Relaxed structures: P63/mmc PdTe(0001) on Fm-3m Rh(111)

3 cells of PdTe(0001) on 7 of Rh(111), with [01-10] along [2-31]; the film is strained by −1.7% and −1.7% in the plane and +3.0% along its normal. The learned potential PET-MAD placed the film on the substrate, for up to three pairs of terminations. DFT then relaxed up to 6 Å on each side of the interface, with the rest of the substrate held and the rest of the film rigid, and the same atoms of each slab alone.

The interface (15 Pd, 42 Rh and 15 Te atoms), relaxed in r2SCAN+rVV10:
72
Lattice="-1.3416 6.971 0 -5.3662 -4.6473 0 0 0 40.32" pbc="T T F"
Rh -5.364 -1.55 7.159
Rh -2.681 -1.55 7.159
Rh -4.022 0.774 7.159
Rh -1.339 0.774 7.159
Rh -5.364 3.098 7.159
Rh -2.681 3.098 7.159
Rh -1.339 5.421 7.159
Rh -5.365 -3.1 9.298
Rh -4.024 -0.777 9.298
Rh -1.341 -0.777 9.298
Rh -5.365 1.547 9.298
Rh -2.682 1.547 9.298
Rh -4.024 3.87 9.298
Rh -1.341 3.87 9.298
Rh -5.36 -4.643 11.461
Rh -4.019 -2.319 11.461
Rh -5.36 0.005 11.461
Rh -2.677 0.005 11.461
Rh -4.019 2.328 11.461
Rh -1.336 2.328 11.461
Rh -2.677 4.652 11.461
Rh -5.354 -1.544 13.659
Rh -2.671 -1.545 13.66
Rh -4.016 0.774 13.665
Rh -1.332 0.778 13.66
Rh -5.349 3.103 13.664
Rh -2.671 3.106 13.658
Rh -1.333 5.433 13.665
Rh -5.355 -3.094 15.831
Rh -4.019 -0.769 15.838
Rh -1.331 -0.771 15.839
Rh -2.676 1.549 15.83
Rh -5.358 1.553 15.829
Rh -4.017 3.873 15.836
Rh -1.337 3.877 15.83
Rh -5.353 -4.627 18.018
Rh -4.024 -2.319 18.018
Rh -5.37 -0.004 18.018
Rh -2.667 0.013 18.017
Rh -4.002 2.316 18.016
Rh -1.331 2.327 17.995
Rh -2.664 4.637 18.019
Te -5.35 1.551 20.149
Te -2.671 -1.545 20.154
Te -1.324 2.324 20.502
Pd -4.407 -3.098 21.682
Pd -3.144 0.739 21.679
Pd -1.798 4.692 21.677
Te -4.897 -0.751 23.15
Te -0.879 -0.021 23.15
Te -3.593 3.107 23.152
Pd -4.444 -3.096 24.62
Pd -3.14 0.761 24.622
Pd -1.793 4.673 24.622
Te -2.685 -1.542 26.058
Te -5.368 1.556 26.058
Te -1.343 2.33 26.058
Pd -4.474 -3.091 27.528
Pd -3.132 0.781 27.528
Pd -1.79 4.654 27.528
Te -4.92 -0.767 28.987
Te -0.895 0.007 28.987
Te -3.578 3.105 28.987
Pd -4.475 -3.093 30.405
Pd -3.134 0.779 30.405
Pd -1.792 4.652 30.405
Te -2.7 -1.553 32.097
Te -5.383 1.545 32.097
Te -1.358 2.319 32.097
Pd -4.49 -3.105 33.154
Pd -3.148 0.767 33.154
Pd -1.807 4.64 33.154

The strained slab of P63/mmc PdTe(0001) alone (15 Pd and 15 Te atoms), relaxed in r2SCAN+rVV10:
30
Lattice="-1.3416 6.971 0 -5.3662 -4.6473 0 0 0 25.92" pbc="T T F"
Te -2.678 -1.547 6.557
Te -5.362 1.551 6.557
Te -1.337 2.325 6.557
Pd -4.464 -3.098 7.869
Pd -3.123 0.775 7.869
Pd -1.781 4.648 7.869
Te -4.908 -0.772 9.315
Te -0.883 0.002 9.315
Te -3.566 3.1 9.315
Pd -4.462 -3.096 10.795
Pd -3.12 0.777 10.795
Pd -1.779 4.65 10.795
Te -2.672 -1.544 12.267
Te -5.355 1.554 12.267
Te -1.33 2.329 12.267
Pd -4.46 -3.093 13.736
Pd -3.119 0.78 13.736
Pd -1.777 4.653 13.736
Te -4.907 -0.769 15.196
Te -0.882 0.006 15.196
Te -3.565 3.104 15.196
Pd -4.462 -3.095 16.614
Pd -3.121 0.778 16.614
Pd -1.779 4.651 16.614
Te -2.687 -1.555 18.306
Te -5.37 1.544 18.306
Te -1.345 2.318 18.306
Pd -4.477 -3.107 19.363
Pd -3.135 0.766 19.363
Pd -1.794 4.639 19.363

The interface (15 Pd, 42 Rh and 15 Te atoms), relaxed in r2SCAN+rVV10:
72
Lattice="-1.3416 6.971 0 -5.3662 -4.6473 0 0 0 40.32" pbc="T T F"
Rh -5.364 -1.55 7.238
Rh -2.681 -1.55 7.238
Rh -4.022 0.774 7.238
Rh -1.339 0.774 7.238
Rh -5.364 3.098 7.238
Rh -2.681 3.098 7.238
Rh -1.339 5.421 7.238
Rh -5.365 -3.1 9.377
Rh -4.024 -0.777 9.377
Rh -1.341 -0.777 9.377
Rh -5.365 1.547 9.377
Rh -2.682 1.547 9.377
Rh -4.024 3.87 9.377
Rh -1.341 3.87 9.377
Rh -5.36 -4.643 11.54
Rh -4.019 -2.319 11.54
Rh -5.36 0.005 11.54
Rh -2.677 0.005 11.54
Rh -4.019 2.328 11.54
Rh -1.336 2.328 11.54
Rh -2.677 4.652 11.54
Rh -5.358 -1.541 13.728
Rh -2.674 -1.546 13.741
Rh -4.006 0.779 13.74
Rh -1.327 0.782 13.747
Rh -5.358 3.102 13.743
Rh -2.683 3.104 13.74
Rh -1.327 5.422 13.754
Rh -5.36 -3.088 15.91
Rh -4.011 -0.777 15.916
Rh -1.336 -0.772 15.916
Rh -5.349 1.547 15.916
Rh -2.676 1.55 15.931
Rh -4.018 3.872 15.942
Rh -1.337 3.874 15.91
Rh -5.353 -0.019 18.046
Rh -6.664 2.357 18.048
Rh -4.018 -2.321 18.081
Rh -2.657 0.002 18.106
Rh -4.007 2.316 18.105
Rh -1.332 2.352 18.075
Rh -2.679 4.638 18.115
Te -1.162 -0.628 20.233
Pd -4.113 0.574 20.283
Pd -5.433 3.07 20.34
Pd -1.351 3.904 20.335
Te -4.605 -1.64 21.593
Te -3.181 2.529 21.657
Pd -2.68 0.016 22.785
Pd -5.377 3.126 23.134
Pd -1.322 3.899 23.13
Te -4.936 0.81 24.449
Te -0.964 1.466 24.412
Te -3.559 4.803 24.43
Pd -2.724 0.047 25.922
Pd -5.407 3.145 25.922
Pd -1.382 3.92 25.922
Te -4.512 -1.502 27.392
Te -3.171 2.371 27.392
Te -1.829 6.244 27.392
Pd -2.719 0.05 28.861
Pd -5.402 3.149 28.861
Pd -1.377 3.923 28.861
Te -4.957 0.82 30.341
Te -0.933 1.594 30.341
Te -3.616 4.692 30.341
Pd -2.72 0.046 31.787
Pd -5.403 3.144 31.787
Pd -1.378 3.919 31.787
Te -4.509 -1.5 33.099
Te -3.168 2.373 33.099
Te -1.826 6.246 33.099

The strained slab of P63/mmc PdTe(0001) alone (15 Pd and 15 Te atoms), relaxed in r2SCAN+rVV10:
30
Lattice="-1.3416 6.971 0 -5.3662 -4.6473 0 0 0 25.6" pbc="T T F"
Te -4.926 0.82 6.561
Te -0.902 1.595 6.561
Te -3.584 4.693 6.562
Pd -4.481 -1.503 7.67
Pd -3.14 2.37 7.67
Pd -1.798 6.244 7.67
Pd -2.684 0.043 9.004
Pd -5.367 3.142 9.005
Pd -1.342 3.917 9.004
Te -4.914 0.816 10.312
Te -0.89 1.591 10.311
Te -3.572 4.689 10.312
Pd -2.688 0.047 11.843
Pd -5.371 3.145 11.843
Pd -1.346 3.92 11.843
Te -4.477 -1.502 13.313
Te -3.135 2.371 13.313
Te -1.794 6.244 13.313
Pd -2.683 0.051 14.782
Pd -5.366 3.149 14.782
Pd -1.342 3.923 14.782
Te -4.922 0.82 16.262
Te -0.897 1.594 16.262
Te -3.58 4.692 16.262
Pd -2.684 0.046 17.708
Pd -5.367 3.145 17.708
Pd -1.342 3.919 17.708
Te -4.474 -1.5 19.02
Te -3.132 2.373 19.02
Te -1.79 6.246 19.02
